Relaxed structures from a DFT study of P at the Σ5 (001) twist grain boundary in fcc Rh

They can include metastable forms and reference structures, such as a clean host or a free molecule. Learned potentials proposed many of the starting structures, and made any amorphous part.

A periodic cell (PRh150), relaxed in r2SCAN with the first 20 atoms held:
151
Lattice="6.0093 6.0093 0 -6.0093 6.0093 0 -1.7949 2.9904 29.013" pbc="T T T"
Rh 1.199 3.612 0.053
Rh 1.199 9.621 0.053
Rh -1.803 6.61 1.849
Rh 4.206 6.611 1.849
Rh 0.623 1.818 2.097
Rh -0.586 4.186 2.097
Rh -4.228 5.393 2.096
Rh 1.781 5.392 2.096
Rh 0.623 7.827 2.097
Rh -3.02 9.035 2.098
Rh 2.989 9.035 2.098
Rh -0.586 10.195 2.097
Rh -1.814 4.178 28.816
Rh -4.18 5.386 28.814
Rh -3.021 7.82 28.818
Rh 2.988 7.82 28.818
Rh -5.389 9.029 28.817
Rh 0.62 9.029 28.817
Rh -1.814 10.187 28.816
Rh -4.18 11.394 28.814
Rh -1.19 2.406 3.905
Rh 1.218 3.62 3.945
Rh -2.384 4.839 3.905
Rh 3.624 4.837 3.906
Rh 0.003 6.029 3.907
Rh -3.579 7.221 3.906
Rh 2.432 7.22 3.906
Rh -1.192 8.416 3.905
Rh 1.218 9.629 3.944
Rh 0.003 12.036 3.908
Rh 0.631 1.828 5.811
Rh -0.579 4.241 5.812
Rh -4.175 5.447 5.814
Rh 1.837 5.446 5.814
Rh -1.773 6.639 5.812
Rh 4.239 6.64 5.81
Rh 0.63 7.833 5.812
Rh -2.965 9.042 5.811
Rh 3.042 9.044 5.807
Rh -0.578 10.247 5.812
Rh -1.148 2.452 7.701
Rh 1.241 3.651 7.706
Rh -2.37 4.847 7.705
Rh 0.041 6.052 7.706
Rh -3.555 7.262 7.706
Rh 2.455 7.266 7.698
Rh -1.15 8.455 7.704
Rh 1.241 9.663 7.709
Rh -2.364 10.855 7.704
Rh 0.048 12.063 7.702
Rh -0.546 4.271 9.602
Rh -4.149 5.47 9.61
Rh 1.873 5.474 9.581
Rh -1.749 6.661 9.605
Rh 4.267 6.688 9.572
Rh -5.343 7.868 9.606
Rh 0.67 7.864 9.601
Rh -2.949 9.07 9.604
Rh 3.05 9.073 9.601
Rh -0.535 10.285 9.597
Rh -2.327 10.939 11.444
Rh -1.138 2.461 11.477
Rh 1.268 3.705 11.481
Rh -2.345 4.865 11.5
Rh 0.102 6.072 11.48
Rh -3.543 7.265 11.487
Rh 2.466 7.272 11.523
Rh -1.103 8.488 11.456
Rh 1.281 9.7 11.518
Rh 0.069 12.093 11.513
Rh -2.894 9.218 13.248
Rh -0.554 4.256 13.322
Rh -1.606 6.64 13.327
Rh 3.109 9.062 13.345
Rh -0.542 10.294 13.317
Rh 4.284 6.676 13.373
Rh -5.378 7.935 13.355
Rh 0.681 7.935 13.372
Rh -4.162 5.421 13.586
Rh 1.837 5.484 13.585
P -3.273 7.508 14.563
Rh -1.295 2.359 15.427
Rh -1.201 8.345 15.43
Rh -0.049 4.734 15.706
Rh -2.436 5.753 15.671
Rh -5.054 7.065 15.744
Rh 1.148 7.079 15.676
Rh 2.26 9.506 15.652
Rh -3.735 9.581 15.656
Rh -0.091 10.733 15.708
Rh -2.476 11.923 15.652
Rh -1.874 4.082 17.543
Rh 1.737 5.319 17.55
Rh -0.667 6.528 17.518
Rh -3.071 7.721 17.527
Rh 2.935 7.727 17.501
Rh -5.514 8.921 17.542
Rh 0.507 8.909 17.511
Rh -1.885 10.125 17.511
Rh -4.292 5.286 17.562
Rh -0.725 12.524 17.582
Rh -1.272 2.309 19.443
Rh -0.075 4.728 19.421
Rh -2.465 5.933 19.411
Rh -4.87 7.132 19.42
Rh 1.134 7.143 19.425
Rh -1.273 8.328 19.412
Rh -3.671 9.522 19.415
Rh 2.344 9.522 19.421
Rh -0.08 10.726 19.426
Rh -2.49 11.934 19.447
Rh -1.86 4.143 21.314
Rh -4.259 5.339 21.315
Rh 1.744 5.337 21.317
Rh -0.65 6.546 21.319
Rh -3.059 7.738 21.315
Rh 2.947 7.739 21.322
Rh -5.464 8.951 21.318
Rh 0.541 8.951 21.313
Rh -1.863 10.144 21.318
Rh -0.647 12.55 21.321
Rh -0.037 4.755 23.209
Rh -2.442 5.952 23.211
Rh -4.847 7.162 23.211
Rh 1.16 7.164 23.213
Rh -7.258 8.359 23.207
Rh -1.25 8.361 23.208
Rh -3.648 9.56 23.21
Rh 2.364 9.561 23.208
Rh -0.033 10.763 23.209
Rh -2.443 11.958 23.213
Rh -1.822 4.168 25.102
Rh -4.236 5.378 25.101
Rh -0.629 6.571 25.099
Rh -3.029 7.767 25.101
Rh 2.98 7.766 25.1
Rh -5.443 8.972 25.102
Rh 0.568 8.971 25.103
Rh -1.819 10.178 25.101
Rh -4.235 11.387 25.102
Rh -0.628 12.581 25.099
Rh -0.015 4.797 27.006
Rh -2.402 5.991 27.006
Rh -4.834 7.185 27.008
Rh 1.176 7.183 27.009
Rh -7.217 8.375 27.01
Rh -1.208 8.376 27.01
Rh -3.616 9.592 26.969
Rh 2.394 9.592 26.97
Rh -0.014 10.807 27.006
Rh -2.402 12 27.006

A periodic cell (PRh150), relaxed in r2SCAN with the first 20 atoms held:
151
Lattice="6.0093 6.0093 0 -6.0093 6.0093 0 -1.7949 2.9904 29.013" pbc="T T T"
Rh 1.199 3.612 0.053
Rh 1.199 9.621 0.053
Rh -1.803 6.61 1.849
Rh 4.206 6.611 1.849
Rh 0.623 1.818 2.097
Rh -0.586 4.186 2.097
Rh -4.228 5.393 2.096
Rh 1.781 5.392 2.096
Rh 0.623 7.827 2.097
Rh -3.02 9.035 2.098
Rh 2.989 9.035 2.098
Rh -0.586 10.195 2.097
Rh -1.814 4.178 28.816
Rh -4.18 5.386 28.814
Rh -3.021 7.82 28.818
Rh 2.988 7.82 28.818
Rh -5.389 9.029 28.817
Rh 0.62 9.029 28.817
Rh -1.814 10.187 28.816
Rh -4.18 11.394 28.814
Rh -1.193 2.38 3.904
Rh 1.217 3.596 3.944
Rh -2.388 4.812 3.908
Rh 3.623 4.813 3.908
Rh 0 6.002 3.907
Rh -3.578 7.197 3.904
Rh 2.429 7.197 3.906
Rh -1.193 8.391 3.904
Rh 1.216 9.605 3.945
Rh 0.002 12.012 3.908
Rh 0.63 1.777 5.812
Rh -0.58 4.189 5.808
Rh -4.177 5.396 5.816
Rh 1.835 5.398 5.815
Rh -1.777 6.591 5.812
Rh 4.238 6.589 5.812
Rh 0.626 7.785 5.811
Rh -2.971 8.994 5.812
Rh 3.04 8.991 5.808
Rh -0.582 10.197 5.812
Rh -1.151 2.374 7.701
Rh 1.236 3.582 7.709
Rh -2.365 4.773 7.698
Rh 0.041 5.982 7.704
Rh -3.56 7.19 7.708
Rh 2.451 7.185 7.702
Rh -1.157 8.384 7.705
Rh 1.237 9.586 7.708
Rh -2.37 10.783 7.707
Rh 0.041 11.989 7.704
Rh -0.549 4.179 9.604
Rh -4.147 5.362 9.587
Rh 1.852 5.375 9.604
Rh -1.755 6.562 9.597
Rh 4.258 6.57 9.598
Rh -5.35 7.777 9.603
Rh 0.665 7.769 9.597
Rh -2.961 8.979 9.608
Rh 3.074 8.975 9.579
Rh -0.549 10.183 9.605
Rh -1.146 2.364 11.485
Rh 1.256 3.577 11.502
Rh -2.349 4.768 11.523
Rh 0.075 5.959 11.519
Rh -3.552 7.13 11.49
Rh 2.465 7.167 11.511
Rh -1.133 8.34 11.453
Rh 1.315 9.566 11.462
Rh -2.36 10.793 11.478
Rh 0.093 11.983 11.487
Rh -0.471 10.157 13.229
Rh -0.555 4.141 13.342
Rh 4.316 6.595 13.325
Rh -5.35 7.805 13.344
Rh 0.665 7.783 13.325
Rh -2.95 8.902 13.29
Rh -1.707 6.551 13.365
Rh 3.069 8.955 13.368
Rh -4.148 5.379 13.588
Rh 1.834 5.39 13.577
P -2.018 10.354 14.804
Rh -1.203 2.481 15.402
Rh -1.24 8.303 15.414
Rh -3.936 9.599 15.607
Rh -0.111 4.939 15.663
Rh -2.528 6.014 15.684
Rh 3.478 6.263 15.686
Rh -4.867 7.205 15.709
Rh 1.142 7.268 15.704
Rh 2.351 9.64 15.664
Rh 0.045 10.897 15.652
Rh -1.867 4.239 17.513
Rh 1.706 5.457 17.545
Rh -0.686 6.676 17.52
Rh -3.076 7.848 17.514
Rh -5.507 9.053 17.549
Rh 0.54 9.055 17.523
Rh -1.88 10.25 17.513
Rh -0.673 12.69 17.539
Rh -4.275 5.435 17.567
Rh 2.936 7.889 17.583
Rh -1.275 2.441 19.443
Rh -0.07 4.838 19.422
Rh -2.45 6.054 19.427
Rh -4.87 7.257 19.421
Rh 1.132 7.255 19.426
Rh -1.267 8.461 19.409
Rh -3.66 9.65 19.406
Rh 2.341 9.668 19.449
Rh -0.078 10.852 19.416
Rh -2.464 12.05 19.413
Rh -1.855 4.241 21.318
Rh -4.262 5.444 21.314
Rh 1.752 5.437 21.319
Rh -0.644 6.646 21.316
Rh -3.051 7.838 21.313
Rh 2.953 7.831 21.317
Rh -5.454 9.048 21.314
Rh 0.545 9.048 21.318
Rh -1.859 10.245 21.317
Rh -0.646 12.65 21.324
Rh -0.031 4.828 23.211
Rh -2.44 6.026 23.212
Rh -4.844 7.24 23.209
Rh 1.164 7.238 23.209
Rh -7.254 8.434 23.207
Rh -1.244 8.434 23.209
Rh -3.641 9.634 23.209
Rh 2.366 9.636 23.208
Rh -0.032 10.84 23.212
Rh -2.441 12.032 23.212
Rh -1.818 4.22 25.099
Rh -4.233 5.428 25.102
Rh -0.626 6.622 25.1
Rh -3.028 7.817 25.1
Rh 2.983 7.817 25.099
Rh -5.441 9.026 25.103
Rh 0.57 9.023 25.102
Rh -1.817 10.229 25.101
Rh -4.232 11.439 25.103
Rh -0.625 12.633 25.099
Rh -0.014 4.825 27.009
Rh -2.401 6.016 27.006
Rh -4.833 7.21 27.008
Rh 1.178 7.209 27.008
Rh -7.217 8.402 27.008
Rh -1.207 8.402 27.008
Rh -3.615 9.617 26.97
Rh 2.395 9.616 26.969
Rh -0.013 10.835 27.008
Rh -2.4 12.025 27.006

A periodic cell (PRh149), relaxed in r2SCAN with the first 20 atoms held:
150
Lattice="6.0093 6.0093 0 -6.0093 6.0093 0 -1.7949 2.9904 29.013" pbc="T T T"
Rh 1.199 3.612 0.053
Rh 1.199 9.621 0.053
Rh -1.803 6.61 1.849
Rh 4.206 6.611 1.849
Rh 0.623 1.818 2.097
Rh -0.586 4.186 2.097
Rh -4.228 5.393 2.096
Rh 1.781 5.392 2.096
Rh 0.623 7.827 2.097
Rh -3.02 9.035 2.098
Rh 2.989 9.035 2.098
Rh -0.586 10.195 2.097
Rh -1.814 4.178 28.816
Rh -4.18 5.386 28.814
Rh -3.021 7.82 28.818
Rh 2.988 7.82 28.818
Rh -5.389 9.029 28.817
Rh 0.62 9.029 28.817
Rh -1.814 10.187 28.816
Rh -4.18 11.394 28.814
Rh -1.219 2.399 3.918
Rh -2.412 4.828 3.919
Rh 3.594 4.83 3.919
Rh -0.027 6.021 3.915
Rh -3.608 7.214 3.919
Rh 2.4 7.216 3.92
Rh -1.219 8.411 3.918
Rh -0.028 12.03 3.915
Rh 1.189 3.613 3.958
Rh 1.191 9.625 3.957
Rh 0.571 1.81 5.833
Rh -0.635 4.223 5.832
Rh -4.228 5.433 5.836
Rh 1.776 5.434 5.837
Rh -1.828 6.625 5.831
Rh 4.177 6.626 5.834
Rh 0.572 7.824 5.832
Rh -3.025 9.029 5.831
Rh 2.985 9.029 5.835
Rh -0.634 10.237 5.832
Rh -1.239 2.421 7.739
Rh 1.158 3.629 7.737
Rh -2.442 4.829 7.736
Rh -0.041 6.034 7.734
Rh -3.639 7.243 7.733
Rh 2.36 7.243 7.741
Rh -1.237 8.439 7.73
Rh 1.157 9.648 7.742
Rh -2.452 10.836 7.734
Rh -0.039 12.042 7.733
Rh -0.646 4.252 9.633
Rh -4.263 5.446 9.64
Rh 1.749 5.432 9.643
Rh -1.858 6.644 9.636
Rh 4.154 6.63 9.627
Rh -5.444 7.844 9.639
Rh 0.546 7.842 9.64
Rh -3.064 9.048 9.645
Rh 2.94 9.052 9.629
Rh -0.659 10.252 9.643
Rh -1.262 2.453 11.484
Rh -2.475 4.86 11.537
Rh -0.056 6.053 11.543
Rh 2.337 7.238 11.524
Rh -1.301 8.474 11.548
Rh 1.133 9.668 11.548
Rh -0.059 12.046 11.536
Rh 1.162 3.644 11.582
Rh -3.664 7.255 11.568
Rh -2.494 10.832 11.577
Rh 4.154 6.696 13.329
Rh -5.531 7.86 13.346
Rh 2.96 9.027 13.338
Rh -0.706 4.236 13.369
Rh -1.853 6.681 13.355
Rh 0.517 7.891 13.357
Rh -0.713 10.26 13.396
Rh 1.724 5.5 13.524
Rh -4.247 5.433 13.563
Rh -3.167 9.047 13.81
Rh -1.149 2.358 15.415
Rh -1.09 8.366 15.433
Rh -2.406 11.738 15.529
Rh 0.141 4.748 15.622
Rh -2.313 5.907 15.636
Rh 1.301 7.14 15.612
Rh -4.649 7.165 15.565
Rh 0.13 10.793 15.65
Rh 2.462 9.579 15.672
P -3.548 9.63 15.952
Rh 3.101 7.736 17.433
Rh -2.908 7.776 17.439
Rh -5.332 8.946 17.441
Rh -0.535 12.575 17.427
Rh -1.708 4.132 17.459
Rh -4.124 5.374 17.498
Rh 1.887 5.362 17.519
Rh -0.516 6.562 17.463
Rh 0.666 8.952 17.471
Rh -1.712 10.135 17.472
Rh -1.141 2.343 19.371
Rh 0.055 4.753 19.379
Rh -2.321 5.957 19.379
Rh -4.744 7.168 19.37
Rh 1.264 7.179 19.386
Rh -1.127 8.359 19.382
Rh -3.534 9.554 19.389
Rh 2.478 9.558 19.367
Rh 0.075 10.781 19.383
Rh -2.323 11.982 19.377
Rh -1.751 4.167 21.276
Rh -4.15 5.365 21.273
Rh -0.54 6.567 21.283
Rh -2.951 7.763 21.27
Rh 3.064 7.77 21.275
Rh -5.355 8.977 21.271
Rh 0.658 8.979 21.276
Rh -1.748 10.175 21.27
Rh -4.146 11.378 21.272
Rh -0.538 12.581 21.28
Rh 0.05 4.776 23.18
Rh -2.362 5.971 23.179
Rh -4.765 7.184 23.18
Rh 1.248 7.185 23.178
Rh -7.173 8.383 23.177
Rh -1.164 8.378 23.175
Rh -3.562 9.581 23.175
Rh 2.447 9.582 23.18
Rh 0.049 10.783 23.18
Rh -2.357 11.982 23.179
Rh -1.763 4.184 25.082
Rh -4.178 5.392 25.082
Rh -0.57 6.586 25.08
Rh -2.972 7.78 25.078
Rh 3.039 7.781 25.08
Rh -5.385 8.987 25.079
Rh 0.624 8.986 25.081
Rh -1.764 10.192 25.079
Rh -4.177 11.402 25.078
Rh -0.57 12.595 25.079
Rh 0.015 4.805 26.996
Rh -2.374 5.998 26.995
Rh -4.802 7.192 26.995
Rh 1.208 7.192 26.994
Rh -7.19 8.384 26.998
Rh -1.181 8.383 26.997
Rh -3.588 9.6 26.956
Rh 2.421 9.599 26.958
Rh 0.014 10.813 26.996
Rh -2.373 12.007 26.997

A periodic cell (PRh149), relaxed in r2SCAN with the first 20 atoms held:
150
Lattice="6.0093 6.0093 0 -6.0093 6.0093 0 -1.7949 2.9904 29.013" pbc="T T T"
Rh 1.199 3.612 0.053
Rh 1.199 9.621 0.053
Rh -1.803 6.61 1.849
Rh 4.206 6.611 1.849
Rh 0.623 1.818 2.097
Rh -0.586 4.186 2.097
Rh -4.228 5.393 2.096
Rh 1.781 5.392 2.096
Rh 0.623 7.827 2.097
Rh -3.02 9.035 2.098
Rh 2.989 9.035 2.098
Rh -0.586 10.195 2.097
Rh -1.814 4.178 28.816
Rh -4.18 5.386 28.814
Rh -3.021 7.82 28.818
Rh 2.988 7.82 28.818
Rh -5.389 9.029 28.817
Rh 0.62 9.029 28.817
Rh -1.814 10.187 28.816
Rh -4.18 11.394 28.814
Rh -1.196 2.404 3.917
Rh -2.393 4.834 3.918
Rh 3.619 4.835 3.918
Rh -0.005 6.026 3.92
Rh -3.586 7.22 3.915
Rh 2.423 7.218 3.915
Rh -1.198 8.415 3.917
Rh -0.002 12.033 3.92
Rh 1.211 3.621 3.958
Rh 1.21 9.627 3.957
Rh 0.617 1.821 5.833
Rh -0.592 4.236 5.831
Rh -4.187 5.439 5.835
Rh 1.823 5.445 5.837
Rh -1.788 6.638 5.833
Rh 4.226 6.637 5.832
Rh 0.613 7.831 5.834
Rh -2.981 9.042 5.832
Rh 3.028 9.037 5.83
Rh -0.592 10.246 5.836
Rh -1.171 2.445 7.73
Rh 1.22 3.647 7.737
Rh -2.385 4.841 7.732
Rh 0.022 6.048 7.734
Rh -3.577 7.256 7.733
Rh 2.434 7.258 7.734
Rh -1.181 8.456 7.739
Rh 1.222 9.648 7.739
Rh -2.386 10.861 7.74
Rh 0.031 12.057 7.739
Rh -0.57 4.266 9.645
Rh -4.172 5.466 9.641
Rh 1.823 5.463 9.643
Rh -1.774 6.646 9.634
Rh 4.235 6.665 9.636
Rh -5.374 7.869 9.642
Rh 0.645 7.857 9.632
Rh -2.988 9.066 9.632
Rh 3.037 9.07 9.643
Rh -0.566 10.282 9.629
Rh -1.144 2.5 11.547
Rh -3.582 7.269 11.537
Rh 2.444 7.265 11.542
Rh -1.156 8.472 11.483
Rh 1.251 9.69 11.54
Rh -2.377 10.884 11.524
Rh 0.052 12.089 11.546
Rh 1.213 3.698 11.581
Rh -2.357 4.866 11.567
Rh 0.037 6.053 11.577
Rh -1.759 6.732 13.343
Rh -2.921 9.066 13.328
Rh -0.592 10.262 13.341
Rh 4.281 6.696 13.355
Rh -5.366 7.925 13.397
Rh 0.628 7.917 13.37
Rh 3.074 9.063 13.354
Rh 1.892 5.487 13.528
Rh -4.181 5.449 13.564
Rh -0.57 4.372 13.81
Rh -1.234 2.291 15.433
Rh -1.232 8.353 15.413
Rh -3.862 9.61 15.537
Rh -2.434 5.842 15.563
Rh -4.818 7.077 15.649
Rh 1.159 7.072 15.622
Rh 2.318 9.519 15.64
Rh -2.459 11.913 15.611
Rh -0.019 10.754 15.673
P 0.032 4.744 15.947
Rh -1.823 4.103 17.439
Rh -0.651 6.532 17.44
Rh -3.033 7.743 17.425
Rh -1.865 10.114 17.431
Rh -4.224 5.323 17.497
Rh 1.768 5.322 17.516
Rh 2.971 7.722 17.466
Rh -5.476 8.918 17.471
Rh 0.542 8.916 17.462
Rh -0.648 12.55 17.47
Rh -1.239 2.325 19.382
Rh -0.047 4.733 19.39
Rh -2.431 5.944 19.367
Rh -4.83 7.13 19.384
Rh 1.161 7.149 19.381
Rh -1.246 8.349 19.372
Rh -3.628 9.53 19.375
Rh 2.366 9.529 19.378
Rh -0.045 10.739 19.369
Rh -2.421 11.953 19.385
Rh -1.838 4.151 21.269
Rh -4.237 5.348 21.273
Rh 1.777 5.345 21.272
Rh -0.623 6.552 21.276
Rh -3.03 7.745 21.276
Rh 2.975 7.746 21.278
Rh -5.436 8.956 21.271
Rh 0.575 8.959 21.275
Rh -1.83 10.153 21.274
Rh -0.623 12.558 21.28
Rh -0.015 4.76 23.178
Rh -2.423 5.957 23.18
Rh -4.829 7.171 23.18
Rh 1.183 7.17 23.18
Rh -7.239 8.366 23.174
Rh -1.224 8.364 23.176
Rh -3.623 9.565 23.176
Rh 2.384 9.569 23.176
Rh -0.014 10.769 23.183
Rh -2.422 11.963 23.179
Rh -1.806 4.173 25.078
Rh -4.221 5.383 25.081
Rh -0.613 6.576 25.077
Rh -3.015 7.77 25.081
Rh 2.995 7.77 25.081
Rh -5.429 8.976 25.079
Rh 0.582 8.976 25.083
Rh -1.805 10.181 25.081
Rh -4.22 11.39 25.078
Rh -0.614 12.585 25.079
Rh -0.006 4.799 26.994
Rh -2.395 5.992 26.994
Rh -4.826 7.187 26.996
Rh 1.184 7.186 26.997
Rh -7.211 8.379 26.997
Rh -1.201 8.378 26.998
Rh -3.609 9.594 26.957
Rh 2.401 9.594 26.958
Rh -0.007 10.809 26.996
Rh -2.396 12.001 26.994

A periodic cell (PRh149), relaxed in r2SCAN with the first 20 atoms held:
150
Lattice="6.0093 6.0093 0 -6.0093 6.0093 0 -1.7949 2.9904 29.013" pbc="T T T"
Rh 1.199 3.612 0.053
Rh 1.199 9.621 0.053
Rh -1.803 6.61 1.849
Rh 4.206 6.611 1.849
Rh 0.623 1.818 2.097
Rh -0.586 4.186 2.097
Rh -4.228 5.393 2.096
Rh 1.781 5.392 2.096
Rh 0.623 7.827 2.097
Rh -3.02 9.035 2.098
Rh 2.989 9.035 2.098
Rh -0.586 10.195 2.097
Rh -1.814 4.178 28.816
Rh -4.18 5.386 28.814
Rh -3.021 7.82 28.818
Rh 2.988 7.82 28.818
Rh -5.389 9.029 28.817
Rh 0.62 9.029 28.817
Rh -1.814 10.187 28.816
Rh -4.18 11.394 28.814
Rh -1.214 2.404 3.916
Rh -2.406 4.834 3.916
Rh 3.6 4.834 3.92
Rh -0.021 6.026 3.916
Rh -3.603 7.22 3.919
Rh 2.406 7.219 3.918
Rh -1.213 8.416 3.919
Rh -0.021 12.034 3.918
Rh 1.194 3.619 3.958
Rh 1.196 9.629 3.956
Rh 0.582 1.821 5.833
Rh -0.625 4.233 5.833
Rh -4.217 5.443 5.836
Rh 1.786 5.442 5.838
Rh -1.818 6.636 5.833
Rh 4.189 6.635 5.834
Rh 0.583 7.833 5.834
Rh -3.014 9.038 5.835
Rh 2.996 9.038 5.829
Rh -0.623 10.246 5.833
Rh -1.224 2.443 7.737
Rh 1.169 3.641 7.744
Rh -2.433 4.841 7.734
Rh -0.028 6.048 7.733
Rh -3.625 7.254 7.739
Rh 2.385 7.258 7.735
Rh -1.22 8.455 7.738
Rh 1.177 9.656 7.739
Rh -2.435 10.854 7.739
Rh -0.023 12.058 7.735
Rh -0.638 4.271 9.635
Rh -4.251 5.45 9.643
Rh 1.767 5.466 9.633
Rh -1.842 6.649 9.629
Rh 4.187 6.669 9.625
Rh -5.434 7.856 9.646
Rh 0.586 7.856 9.629
Rh -3.048 9.068 9.624
Rh 2.964 9.071 9.646
Rh -0.622 10.279 9.638
Rh -1.219 2.467 11.514
Rh -0.032 6.078 11.546
Rh 2.359 7.258 11.541
Rh -1.235 8.478 11.496
Rh -2.465 10.892 11.54
Rh 1.186 3.684 11.573
Rh -2.458 4.885 11.551
Rh -3.654 7.267 11.57
Rh 1.142 9.694 11.582
Rh -0.027 12.069 11.585
P -2.973 9.056 13.063
Rh 2.988 9.055 13.339
Rh -0.682 4.28 13.372
Rh -1.846 6.729 13.39
Rh 4.199 6.723 13.364
Rh 0.548 7.892 13.4
Rh -5.435 7.955 13.446
Rh -0.858 10.196 13.481
Rh -4.236 5.443 13.597
Rh 1.776 5.499 13.577
Rh -3.563 9.434 15.203
Rh -1.165 2.344 15.447
Rh -1.099 8.313 15.481
Rh -2.363 5.885 15.644
Rh -2.349 11.886 15.618
Rh 0.081 4.737 15.656
Rh -4.748 7.07 15.668
Rh 1.293 7.106 15.653
Rh 2.425 9.551 15.672
Rh 0.097 10.747 15.684
Rh -2.953 7.752 17.432
Rh -5.352 8.937 17.445
Rh -1.777 10.102 17.432
Rh -1.742 4.112 17.474
Rh -4.146 5.33 17.527
Rh 1.873 5.291 17.464
Rh -0.547 6.536 17.468
Rh 3.07 7.725 17.465
Rh 0.639 8.927 17.487
Rh -0.564 12.542 17.474
Rh -1.153 2.328 19.374
Rh 0.043 4.733 19.372
Rh -2.346 5.947 19.381
Rh 1.244 7.135 19.374
Rh -4.764 7.155 19.375
Rh -1.166 8.339 19.372
Rh -3.56 9.535 19.367
Rh 2.452 9.53 19.384
Rh 0.029 10.745 19.38
Rh -2.357 11.942 19.369
Rh -1.77 4.154 21.274
Rh -4.178 5.346 21.27
Rh -0.559 6.55 21.281
Rh -2.97 7.748 21.277
Rh 3.049 7.746 21.271
Rh 0.638 8.95 21.27
Rh -5.371 8.96 21.277
Rh -1.772 10.155 21.276
Rh -4.169 11.356 21.279
Rh -0.559 12.56 21.281
Rh 0.033 4.763 23.181
Rh -2.377 5.957 23.179
Rh -4.782 7.169 23.18
Rh 1.232 7.17 23.18
Rh -7.189 8.368 23.177
Rh -1.178 8.364 23.176
Rh -3.576 9.567 23.179
Rh 2.433 9.567 23.174
Rh 0.034 10.767 23.179
Rh -2.372 11.967 23.18
Rh -1.775 4.174 25.08
Rh -4.188 5.382 25.079
Rh -0.581 6.577 25.081
Rh -2.983 7.77 25.078
Rh 3.029 7.772 25.079
Rh -5.396 8.977 25.08
Rh 0.615 8.976 25.079
Rh -1.773 10.181 25.08
Rh -4.186 11.392 25.079
Rh -0.581 12.585 25.08
Rh 0.009 4.799 26.995
Rh -2.379 5.993 26.995
Rh -4.808 7.187 26.995
Rh 1.203 7.187 26.994
Rh -7.195 8.379 26.997
Rh -1.186 8.379 26.998
Rh -3.593 9.595 26.957
Rh 2.416 9.595 26.957
Rh 0.009 10.808 26.995
Rh -2.378 12.002 26.996
